Relaxed point defects in VRe2Si2 (I4/mmm)

Each is one defect in a periodic cell, named by the atoms that it adds and removes. Nearby atoms may have rearranged, and its site needn't be the most stable one. Unless it was free, the lattice is the bulk crystal's, which may come from another functional.

One interstitial H atom (HRe8Si8V4), relaxed in PBEsol with the lattice free:
21
Lattice="-6.1954 0.0001 0.0006 0.0001 -6.1883 0 4.6459 -4.6413 6.9344" pbc="T T T"
V -6.168 -6.16 0.003
V -3.086 -6.159 0.003
V -6.111 -3.111 0.002
V -3.143 -3.111 0.003
H -1.53 -2.35 0.006
Re -4.63 -4.638 1.572
Re -1.528 -4.641 1.578
Re -4.628 -1.529 1.579
Re -1.529 -1.513 1.626
Si -3.086 -6.165 2.765
Si 0.026 -6.17 2.772
Si -3.082 -3.084 2.757
Si 0.023 -3.083 2.753
Si -1.526 -7.72 4.191
Si 1.565 -7.726 4.184
Si -1.523 -4.623 4.168
Si 1.561 -4.622 4.17
Re 3.115 -6.15 5.322
Re 0.02 -9.283 5.361
Re 3.116 -9.285 5.355
Re 0.022 -6.167 5.368
